Relaxed structures from a DFT study of these cases:
- Ag in place of one Cu atom in the top plane of the Cu(100) surface
- Ag in place of one Cu atom 1.8 Å below the Cu(100) surface
- Ag in place of one Cu atom 3.6 Å below the Cu(100) surface
- Ag in place of one Cu atom 5.4 Å below the Cu(100) surface

They can include metastable forms, forms that only their symmetry keeps from distorting, and reference structures, such as a clean host or a free molecule. Many lattices were held, and may come from another functional. Learned potentials proposed many of the starting structures, and made any amorphous part.

A slab (63 Cu atoms), relaxed in rev-vdW-DF2 with the first 18 atoms held:
63
Lattice="7.6515 0 0 0 7.6515 0 0 0 24.3" pbc="T T F"
Cu 1.275 1.275 5.5
Cu 3.826 1.275 5.5
Cu 6.376 1.275 5.5
Cu 1.275 3.826 5.5
Cu 3.826 3.826 5.5
Cu 6.376 3.826 5.5
Cu 1.275 6.376 5.5
Cu 3.826 6.376 5.5
Cu 6.376 6.376 5.5
Cu 0 0 7.303
Cu 2.55 0 7.303
Cu 5.101 0 7.303
Cu 0 2.55 7.303
Cu 2.55 2.55 7.303
Cu 5.101 2.55 7.303
Cu 0 5.101 7.303
Cu 2.55 5.101 7.303
Cu 5.101 5.101 7.303
Cu 1.276 1.276 9.109
Cu 3.826 1.276 9.11
Cu 6.376 1.276 9.109
Cu 1.276 3.826 9.11
Cu 3.826 3.826 9.11
Cu 6.376 3.826 9.11
Cu 1.276 6.376 9.109
Cu 3.826 6.376 9.11
Cu 6.376 6.376 9.109
Cu 0 0 10.917
Cu 2.55 0 10.918
Cu 5.102 0 10.918
Cu 0 2.55 10.918
Cu 2.55 2.55 10.918
Cu 5.101 2.55 10.918
Cu 0 5.102 10.918
Cu 2.55 5.102 10.918
Cu 5.101 5.102 10.918
Cu 1.275 1.275 12.726
Cu 3.826 1.276 12.725
Cu 6.376 1.275 12.726
Cu 1.275 3.826 12.725
Cu 3.826 3.826 12.725
Cu 6.376 3.826 12.725
Cu 1.275 6.377 12.726
Cu 3.826 6.376 12.725
Cu 6.376 6.377 12.726
Cu 0 0.001 14.536
Cu 2.55 0 14.535
Cu 5.102 0 14.534
Cu 0 2.55 14.535
Cu 2.549 2.55 14.533
Cu 5.102 2.55 14.533
Cu 0 5.102 14.534
Cu 2.55 5.102 14.533
Cu 5.102 5.102 14.533
Cu 1.276 1.277 16.291
Cu 3.826 1.276 16.289
Cu 6.375 1.276 16.291
Cu 1.276 3.827 16.289
Cu 3.826 3.826 16.287
Cu 6.375 3.827 16.289
Cu 1.276 6.376 16.291
Cu 3.826 6.375 16.288
Cu 6.376 6.376 16.291

A slab (1 Ag and 62 Cu atoms), relaxed in rev-vdW-DF2 with the first 18 atoms held:
63
Lattice="7.6515 0 0 0 7.6515 0 0 0 24.3" pbc="T T F"
Cu 1.275 1.275 5.5
Cu 3.826 1.275 5.5
Cu 6.376 1.275 5.5
Cu 1.275 3.826 5.5
Cu 3.826 3.826 5.5
Cu 6.376 3.826 5.5
Cu 1.275 6.376 5.5
Cu 3.826 6.376 5.5
Cu 6.376 6.376 5.5
Cu 0 0 7.303
Cu 2.55 0 7.303
Cu 5.101 0 7.303
Cu 0 2.55 7.303
Cu 2.55 2.55 7.303
Cu 5.101 2.55 7.303
Cu 0 5.101 7.303
Cu 2.55 5.101 7.303
Cu 5.101 5.101 7.303
Cu 1.276 1.276 9.109
Cu 3.826 1.276 9.11
Cu 6.376 1.276 9.108
Cu 1.276 3.826 9.11
Cu 3.826 3.826 9.111
Cu 6.376 3.826 9.108
Cu 1.276 6.376 9.108
Cu 3.826 6.376 9.108
Cu 6.376 6.376 9.107
Cu 5.103 0 10.916
Cu 7.651 -0.001 10.916
Cu 2.551 2.551 10.917
Cu 5.103 2.551 10.918
Cu 7.651 2.55 10.918
Cu -0.001 5.103 10.916
Cu 2.551 5.103 10.918
Cu 5.103 5.103 10.916
Cu 2.55 7.651 10.918
Cu 1.275 1.275 12.721
Cu 3.828 1.275 12.721
Cu 6.377 1.273 12.726
Cu 1.275 3.828 12.721
Cu 3.828 3.829 12.722
Cu 6.377 3.83 12.726
Cu 1.272 6.377 12.726
Cu 3.83 6.377 12.726
Cu 6.377 6.377 12.731
Cu 2.55 0.01 14.52
Cu 0.01 2.55 14.521
Cu 2.552 2.552 14.532
Cu 5.097 2.551 14.52
Cu 2.551 5.098 14.52
Cu 5.106 5.106 14.542
Cu 7.649 5.106 14.542
Cu 5.106 7.649 14.543
Cu 7.649 7.649 14.543
Cu 1.276 1.277 16.29
Cu 3.829 1.278 16.288
Cu 6.377 1.323 16.288
Cu 1.278 3.83 16.288
Cu 3.831 3.831 16.287
Cu 6.379 3.776 16.288
Cu 1.324 6.378 16.287
Cu 3.777 6.379 16.288
Ag 6.377 6.375 16.603

A slab (1 Ag and 62 Cu atoms), relaxed in rev-vdW-DF2 with the first 18 atoms held:
63
Lattice="7.6515 0 0 0 7.6515 0 0 0 24.3" pbc="T T F"
Cu 1.275 1.275 5.5
Cu 3.826 1.275 5.5
Cu 6.376 1.275 5.5
Cu 1.275 3.826 5.5
Cu 3.826 3.826 5.5
Cu 6.376 3.826 5.5
Cu 1.275 6.376 5.5
Cu 3.826 6.376 5.5
Cu 6.376 6.376 5.5
Cu 0 0 7.303
Cu 2.55 0 7.303
Cu 5.101 0 7.303
Cu 0 2.55 7.303
Cu 2.55 2.55 7.303
Cu 5.101 2.55 7.303
Cu 0 5.101 7.303
Cu 2.55 5.101 7.303
Cu 5.101 5.101 7.303
Cu 1.276 1.276 9.111
Cu 3.826 1.277 9.106
Cu 6.376 1.276 9.111
Cu 1.276 3.826 9.106
Cu 3.826 3.826 9.104
Cu 6.375 3.826 9.106
Cu 1.276 6.376 9.111
Cu 3.826 6.376 9.106
Cu 6.376 6.376 9.111
Cu 0 0.001 10.925
Cu 2.554 0.001 10.915
Cu 5.097 0.001 10.915
Cu 0 2.555 10.915
Cu 2.555 2.556 10.914
Cu 5.096 2.556 10.914
Cu 0 5.098 10.915
Cu 2.556 5.097 10.914
Cu 5.096 5.097 10.914
Cu 1.298 1.299 12.705
Cu 3.826 1.28 12.735
Cu 6.353 1.299 12.705
Cu 1.279 3.827 12.735
Cu 3.826 3.827 12.745
Cu 6.373 3.827 12.735
Cu 1.299 6.354 12.705
Cu 3.826 6.374 12.735
Cu 6.354 6.354 12.705
Ag 0.001 0.002 14.585
Cu 2.589 0.002 14.57
Cu 5.064 0.002 14.57
Cu 2.547 2.549 14.561
Cu 5.104 2.549 14.561
Cu 0 2.59 14.57
Cu 0.001 5.065 14.57
Cu 2.548 5.106 14.561
Cu 5.105 5.106 14.561
Cu 3.825 1.286 16.34
Cu 1.283 3.829 16.34
Cu 3.826 3.828 16.323
Cu 6.368 3.827 16.34
Cu 3.828 6.37 16.34
Cu 1.317 1.321 16.395
Cu 6.333 1.319 16.394
Cu 1.321 6.337 16.395
Cu 6.336 6.335 16.395

A slab (1 Ag and 62 Cu atoms), relaxed in rev-vdW-DF2 with the first 18 atoms held:
63
Lattice="7.6515 0 0 0 7.6515 0 0 0 24.3" pbc="T T F"
Cu 1.275 1.275 5.5
Cu 3.826 1.275 5.5
Cu 6.376 1.275 5.5
Cu 1.275 3.826 5.5
Cu 3.826 3.826 5.5
Cu 6.376 3.826 5.5
Cu 1.275 6.376 5.5
Cu 3.826 6.376 5.5
Cu 6.376 6.376 5.5
Cu 0 0 7.303
Cu 2.55 0 7.303
Cu 5.101 0 7.303
Cu 0 2.55 7.303
Cu 2.55 2.55 7.303
Cu 5.101 2.55 7.303
Cu 0 5.101 7.303
Cu 2.55 5.101 7.303
Cu 5.101 5.101 7.303
Cu 1.275 1.275 9.118
Cu 3.831 1.276 9.108
Cu 6.371 1.275 9.107
Cu 1.275 3.831 9.108
Cu 3.831 3.832 9.106
Cu 6.37 3.832 9.106
Cu 1.275 6.371 9.107
Cu 3.831 6.371 9.106
Cu 6.37 6.37 9.105
Cu 2.576 2.576 10.894
Cu 5.101 2.556 10.927
Cu 7.624 2.576 10.894
Cu 2.555 5.101 10.927
Cu 5.101 5.101 10.938
Cu 7.645 5.101 10.927
Cu 2.576 7.624 10.894
Cu 5.101 7.645 10.927
Cu 7.624 7.624 10.894
Ag 1.275 1.275 12.756
Cu 3.87 1.275 12.757
Cu 6.333 1.276 12.758
Cu 3.823 3.824 12.758
Cu 6.377 3.824 12.759
Cu 1.275 3.87 12.757
Cu 1.275 6.334 12.758
Cu 3.824 6.378 12.759
Cu 6.378 6.378 12.759
Cu 2.577 2.578 14.62
Cu 5.101 2.557 14.591
Cu 7.624 2.578 14.621
Cu 2.556 5.102 14.591
Cu 5.102 5.103 14.578
Cu 7.646 5.102 14.591
Cu 2.578 7.625 14.621
Cu 5.102 7.647 14.591
Cu 7.625 7.625 14.622
Cu 1.276 1.276 16.337
Cu 3.832 1.277 16.357
Cu 6.37 1.277 16.358
Cu 1.276 3.833 16.357
Cu 3.837 3.837 16.363
Cu 6.367 3.837 16.364
Cu 1.277 6.371 16.358
Cu 3.837 6.368 16.364
Cu 6.368 6.368 16.366

A slab (1 Ag and 62 Cu atoms), relaxed in rev-vdW-DF2 with the first 18 atoms held:
63
Lattice="7.6515 0 0 0 7.6515 0 0 0 24.3" pbc="T T F"
Cu 1.275 1.275 5.5
Cu 3.826 1.275 5.5
Cu 6.376 1.275 5.5
Cu 1.275 3.826 5.5
Cu 3.826 3.826 5.5
Cu 6.376 3.826 5.5
Cu 1.275 6.376 5.5
Cu 3.826 6.376 5.5
Cu 6.376 6.376 5.5
Cu 0 0 7.303
Cu 2.55 0 7.303
Cu 5.101 0 7.303
Cu 0 2.55 7.303
Cu 2.55 2.55 7.303
Cu 5.101 2.55 7.303
Cu 0 5.101 7.303
Cu 2.55 5.101 7.303
Cu 5.101 5.101 7.303
Cu 1.299 1.299 9.09
Cu 3.826 1.28 9.121
Cu 6.352 1.299 9.09
Cu 1.28 3.826 9.121
Cu 3.826 3.826 9.129
Cu 6.371 3.826 9.121
Cu 1.299 6.353 9.09
Cu 3.826 6.372 9.121
Cu 6.352 6.353 9.09
Ag 0 0.001 10.959
Cu 2.594 0.001 10.954
Cu 5.058 0.001 10.954
Cu 2.549 2.55 10.953
Cu 5.103 2.55 10.953
Cu 0 2.594 10.954
Cu 0 5.058 10.954
Cu 2.549 5.103 10.953
Cu 5.103 5.103 10.953
Cu 1.303 1.304 12.821
Cu 3.826 1.282 12.789
Cu 6.349 1.304 12.821
Cu 1.281 3.827 12.789
Cu 3.826 3.827 12.779
Cu 6.37 3.827 12.789
Cu 1.303 6.35 12.821
Cu 6.349 6.35 12.821
Cu 3.826 6.371 12.789
Cu 0 0.001 14.592
Cu 2.556 0.002 14.609
Cu 5.096 0.002 14.609
Cu 0 2.557 14.61
Cu 2.556 2.558 14.616
Cu 5.095 2.558 14.616
Cu 0 5.097 14.609
Cu 2.556 5.097 14.615
Cu 5.095 5.097 14.615
Cu 1.274 1.275 16.359
Cu 3.826 1.277 16.37
Cu 6.378 1.275 16.359
Cu 1.275 3.828 16.37
Cu 3.826 3.828 16.376
Cu 6.376 3.828 16.37
Cu 1.274 6.38 16.359
Cu 3.826 6.378 16.369
Cu 6.378 6.379 16.359
